Relaxed structures from a DFT study of In on Ga's site in GaAlAs2 (P-4m2)

They can include metastable forms and reference structures, such as a clean host or a free molecule. Learned potentials proposed many of the starting structures, and made any amorphous part.

A periodic cell (Al12As24Ga11In), relaxed in r2SCAN:
48
Lattice="-4.0142 -8.0284 -5.6691 4.0142 -8.0284 5.6691 -8.0284 4.0142 5.6691" pbc="T T T"
Al -6.038 -6.003 -2.811
As -2.006 -12.063 -1.42
As -6.016 -8.027 -1.43
As -2 -8.024 -1.439
As -6.004 -3.997 -1.411
As -1.99 -3.994 -1.41
Ga -0.01 -12.029 0
Ga -4.001 -8.021 -0.014
Ga -7.993 -4.007 0.013
Ga -3.998 -4.01 0.003
As -4.001 -10.027 1.395
As -0.016 -10.028 1.397
As -8.025 -6.025 1.419
As -4.015 -6.021 1.415
As -0.017 -6.031 1.403
As -8.028 -1.997 1.423
As -4.013 -2.006 1.423
As 0.007 -13.943 1.513
As 0.004 -2.115 1.513
Al 1.985 -10.056 2.802
Al -6.001 -10.017 2.803
Al -2.009 -10.034 2.829
Al -6.02 -6.022 2.832
Al -2.013 -6.024 2.832
Al -6.019 -2.003 2.835
Al -10.011 -6.039 2.859
Al -10.009 -1.982 2.862
Al -2.026 -2.025 2.861
As 1.892 -8.035 4.148
As -5.897 -12.04 4.158
As -6.037 -8.031 4.239
As -2.038 -8.031 4.238
As -6.021 -4.014 4.238
As -6.017 0.003 4.243
As -2.027 -4.032 4.258
Ga -4.034 -8.027 5.662
Ga -0.032 -8.041 5.654
Ga -8.028 -4.012 5.656
Ga -4.026 -4.027 5.679
Ga -0.006 -4.016 5.66
Ga -8.019 -0.017 5.672
Ga -4.008 -0.001 5.663
As -4.017 -6.032 7.096
As 0.016 -6.035 7.065
As -4.014 -2.009 7.086
Al -1.983 -6.038 8.476
Al -6.04 -1.995 8.47
In -4.014 -4.014 11.33

A periodic cell (Al24As48Ga23In), relaxed in r2SCAN:
96
Lattice="8.0284 0 -11.3381 4.0142 12.0426 -5.6691 8.0284 4.0142 11.3381" pbc="T T T"
Al 10.034 6.017 -14.167
Al 10.023 10.016 -14.149
As 10.037 12.042 -12.763
As 14.043 12.04 -12.768
As 10.032 8.014 -12.745
Ga 8.026 4.054 -11.336
Ga 12.048 8.025 -11.333
Ga 12.041 12.041 -11.338
As 8.025 6.043 -9.908
As 12.044 6.018 -9.911
As 8.042 10.031 -9.934
As 12.048 10.034 -9.917
As 16.047 14.037 -9.932
As 8.029 2.123 -9.837
Al 6.007 2.026 -8.479
Al 10.052 2.027 -8.479
Al 6.02 6.029 -8.499
Al 10.037 6.026 -8.501
Al 6.041 10.023 -8.527
Al 10.04 10.041 -8.509
Al 14.056 10.037 -8.506
As 6.141 12.042 -7.165
As 6.017 4.031 -7.078
As 10.048 4.03 -7.073
As 6.022 8.035 -7.087
As 10.032 8.038 -7.098
As 14.048 8.03 -7.094
As 10.071 12.044 -7.091
As 14.063 12.044 -7.093
Ga 4.016 -0.001 -5.673
Ga 8.03 4.016 -5.665
Ga 12.049 4.023 -5.655
Ga 4.016 7.991 -5.667
Ga 8.03 8.03 -5.67
Ga 12.036 8.039 -5.681
Ga 8.075 12.04 -5.668
Ga 12.066 12.044 -5.664
Ga 16.063 12.039 -5.667
As 4.027 2.013 -4.264
As 12.034 6.042 -4.256
As 8.028 2.007 -4.249
As 4.011 6 -4.239
As 8.025 6.024 -4.245
As 4.016 9.919 -4.169
As 8.031 10.034 -4.245
As 12.048 10.036 -4.246
As 16.058 10.033 -4.244
As 16.059 14.048 -4.247
As 12.046 14.051 -4.244
Al 2.027 2.02 -2.857
Al 14.035 6.04 -2.853
Al 6.024 2.007 -2.836
Al 10.035 2.007 -2.838
Al 6.021 6.018 -2.83
Al 10.032 6.025 -2.835
Al 6.038 10.012 -2.811
Al 10.04 10.034 -2.836
Al 14.051 10.037 -2.831
Al 14.053 14.049 -2.834
As 13.934 4.015 -1.499
As 2.005 4.01 -1.419
As 6.011 4.011 -1.421
As 10.006 4.015 -1.425
As 6.038 8.013 -1.401
As 10.035 8.029 -1.42
As 14.049 8.031 -1.417
As 10.035 12.043 -1.426
As 14.046 12.044 -1.42
In 0.002 0.002 0.002
Ga 4.008 4.011 0.004
Ga 8.011 4.013 0.001
Ga 12.002 4.013 0.001
Ga 8.039 8.019 0.018
Ga 12.04 8.028 0.002
Ga 8.021 12.037 -0.014
Ga 12.038 12.039 0
Ga 16.055 12.043 -0.002
As 4.016 2.005 1.425
As 8.033 6.013 1.433
As 12.044 6.02 1.423
As 8.033 10.037 1.421
As 12.043 10.034 1.424
As 12.045 14.05 1.421
Al 6.024 2.01 2.836
Al 6.022 6.019 2.839
Al 10.04 6.019 2.84
Al 10.036 10.037 2.837
Al 10.021 14.034 2.812
As 10.038 4.013 4.25
As 10.033 8.029 4.248
As 10.04 12.043 4.25
As 6.021 4.015 4.253
Ga 8.03 4.016 5.669
Ga 8.024 8.028 5.669
Ga 12.042 8.031 5.667
As 8.03 6.021 7.093

A periodic cell (Al12As24Ga11In), relaxed in HSE06:
48
Lattice="-4.0142 -8.0284 -5.6691 4.0142 -8.0284 5.6691 -8.0284 4.0142 5.6691" pbc="T T T"
Al -6.03 -6.006 -2.816
As -2.008 -12.061 -1.422
As -6.019 -8.028 -1.429
As -1.999 -8.024 -1.437
As -6.006 -4.001 -1.414
As -1.994 -3.996 -1.413
Ga -0.01 -12.028 -0.003
Ga -8.023 -8.031 0.001
Ga -4.003 -8.019 -0.015
Ga -7.998 -4.004 0.009
Ga -4.001 -4.013 0.004
As -4.005 -10.025 1.395
As -0.013 -10.032 1.401
As -8.027 -6.02 1.417
As -4.015 -6.023 1.417
As -0.013 -6.028 1.402
As -8.028 -2.001 1.426
As -4.01 -2.005 1.419
As 0.008 -13.951 1.496
As 0.005 -2.106 1.501
Al -6.002 -10.021 2.807
Al -2.011 -10.035 2.827
Al -6.021 -6.023 2.832
Al -2.011 -6.024 2.831
Al 1.988 -6.013 2.806
Al -6.016 -2.003 2.833
Al -10.015 -6.037 2.856
Al -10.016 -1.985 2.858
Al -2.02 -2.023 2.856
As -5.912 -12.042 4.165
As -6.032 -8.031 4.24
As -2.036 -8.031 4.237
As 1.905 -8.035 4.16
As -6.024 -4.014 4.238
As -6.016 0.002 4.245
As -2.023 -4.028 4.255
Ga -4.03 -8.029 5.666
Ga -0.03 -8.036 5.654
Ga -8.029 -4.015 5.662
Ga -4.025 -4.023 5.675
Ga -0.005 -4.018 5.664
Ga -8.022 -0.014 5.671
As -4.017 -6.027 7.092
As 0.015 -6.035 7.072
As -4.015 -2.012 7.089
Al -6.039 -6.038 8.475
Al -1.987 -6.037 8.479
In -4.013 -4.016 11.333

A periodic cell (Al12As24Ga11In), relaxed in DD-RSH-CAM:
48
Lattice="-4.0142 -8.0284 -5.6691 4.0142 -8.0284 5.6691 -8.0284 4.0142 5.6691" pbc="T T T"
Al -6.032 -6.006 -2.816
As -2.006 -12.061 -1.427
As -6.017 -8.027 -1.433
As -2 -8.024 -1.443
As -6.009 -4.001 -1.419
As -1.992 -3.996 -1.417
Ga -0.01 -12.032 -0.001
Ga -8.023 -8.029 -0.002
Ga -4.002 -8.021 -0.013
Ga -8 -4.006 0.011
Ga -4.002 -4.011 0.002
As -4.004 -10.027 1.403
As -0.013 -10.031 1.403
As -8.027 -6.023 1.425
As -4.015 -6.021 1.419
As -0.014 -6.029 1.409
As -8.029 -1.998 1.428
As -4.01 -2.007 1.427
As 0.008 -13.957 1.504
As 0.005 -2.101 1.503
Al 1.987 -10.053 2.806
Al -6.005 -10.021 2.807
Al -2.009 -10.034 2.828
Al -6.02 -6.022 2.832
Al -2.013 -6.024 2.831
Al -6.018 -2.003 2.833
Al -10.017 -6.037 2.856
Al -10.014 -1.985 2.858
Al -2.019 -2.022 2.857
As -5.912 -12.041 4.161
As -6.035 -8.031 4.234
As -2.033 -8.031 4.233
As 1.906 -8.035 4.155
As -6.022 -4.014 4.233
As -2.025 -4.028 4.249
As -6.017 0.002 4.238
Ga -4.031 -8.027 5.664
Ga -0.027 -8.039 5.656
Ga -8.029 -4.013 5.661
Ga -4.025 -4.025 5.677
Ga -0.006 -4.016 5.662
Ga -8.021 -0.014 5.672
As -4.016 -6.03 7.1
As 0.015 -6.033 7.073
As -4.015 -2.01 7.091
Al -1.985 -6.036 8.479
Al -6.038 -1.998 8.475
In -4.013 -4.015 11.331
